Relaxed structures: Im-3m W(110) on P63/mmc Ta4AlC3(0001)

6 cells of W(110) on 5 of Ta4AlC3(0001), with [1-1-1] along [1-100]; the film is strained by +0.8% and −1.3% in the plane and +0.3% along its normal. The learned potential PET-MAD placed the film on the substrate, for up to three pairs of terminations. DFT then relaxed up to 6 Å on each side of the interface, with the rest of the substrate held and the rest of the film rigid, and the same atoms of each slab alone.

The interface (Al5C15Ta20W36), relaxed in r2SCAN+rVV10:
76
Lattice="0 5.4013 0 -7.7961 -2.7007 0 0 0 38.4" pbc="T T F"
Al -6.237 -1.805 7.522
Al -4.677 0.896 7.522
Al -1.559 0.896 7.522
Al -3.118 3.596 7.522
Al 0 3.597 7.522
Ta -6.241 0.004 9.716
Ta -3.122 0.004 9.716
Ta -0.004 0.004 9.716
Ta -4.681 2.704 9.716
Ta -1.563 2.705 9.716
C -4.68 -0.899 10.909
C -6.239 1.801 10.909
C -3.12 1.801 10.909
C -0.002 1.801 10.909
C -1.561 4.502 10.909
Ta -6.238 -1.802 12.196
Ta -4.679 0.899 12.196
Ta -1.56 0.899 12.196
Ta -3.12 3.6 12.196
Ta -0.001 3.6 12.196
C -6.239 -0.003 13.511
C -3.117 0.001 13.509
C -0.002 0.006 13.516
C -4.675 2.701 13.506
C -1.553 2.702 13.514
Ta -7.782 -0.891 14.848
Ta -4.682 -0.911 14.846
Ta -6.238 1.793 14.855
Ta -3.107 1.794 14.855
Ta -1.569 4.503 14.856
C -6.21 -1.803 16.139
C -7.784 0.936 16.126
C -4.696 0.879 16.093
C -3.099 3.58 16.121
C -1.592 0.908 16.156
Ta -3.221 -0.05 17.346
Ta -0.013 0.075 17.32
Ta -4.641 2.655 17.305
Ta -6.248 0.011 17.396
Ta -1.486 2.722 17.352
W -5.032 -1.69 19.792
W -7.639 -0.906 19.804
W -2.332 0.075 19.845
W -5.005 0.99 19.798
W -7.619 1.765 19.818
W -2.509 2.751 19.829
W -6.317 0.038 22.044
W -3.731 -0.845 22.062
W -1.119 0.94 22.061
W -3.726 1.852 22.052
W -6.319 2.742 22.066
W -1.115 3.631 22.069
W -7.617 -0.858 24.305
W -2.42 0.041 24.296
W -5.021 0.94 24.304
W -7.617 1.839 24.291
W -2.424 2.743 24.298
W -5.022 3.645 24.29
W -3.72 -0.859 26.541
W -6.318 0.041 26.541
W -1.121 0.941 26.541
W -3.72 1.841 26.541
W -6.318 2.741 26.541
W -1.121 3.642 26.541
W -7.614 -0.858 28.773
W -2.417 0.042 28.773
W -5.016 0.942 28.773
W -7.614 1.842 28.773
W -2.417 2.743 28.773
W -5.016 3.643 28.773
W -3.713 -0.858 30.929
W -6.312 0.042 30.929
W -1.115 0.942 30.929
W -3.713 1.843 30.929
W -6.312 2.743 30.929
W -1.115 3.643 30.929

The strained slab of Im-3m W(110) alone (W36), relaxed in r2SCAN+rVV10:
36
Lattice="0 5.4013 0 -7.7961 -2.7007 0 0 0 25.6" pbc="T T F"
W -7.608 -0.87 7.263
W -2.411 0.03 7.263
W -5.01 0.93 7.263
W -7.608 1.831 7.263
W -2.411 2.731 7.263
W -5.009 3.631 7.263
W -3.711 -0.871 9.429
W -6.31 0.029 9.43
W -1.112 0.93 9.43
W -3.711 1.83 9.429
W -6.31 2.73 9.43
W -1.112 3.63 9.43
W -7.609 -0.871 11.679
W -2.412 0.029 11.679
W -5.011 0.929 11.679
W -7.609 1.83 11.679
W -2.412 2.73 11.679
W -5.011 3.63 11.679
W -3.712 -0.871 13.922
W -6.311 0.029 13.922
W -1.113 0.93 13.922
W -3.712 1.83 13.922
W -6.311 2.73 13.922
W -1.113 3.63 13.922
W -7.607 -0.87 16.154
W -2.409 0.03 16.154
W -5.008 0.931 16.154
W -7.607 1.831 16.154
W -2.409 2.731 16.154
W -5.008 3.631 16.154
W -3.706 -0.87 18.311
W -6.304 0.03 18.311
W -1.107 0.931 18.311
W -3.706 1.831 18.311
W -6.304 2.731 18.311
W -1.107 3.631 18.311
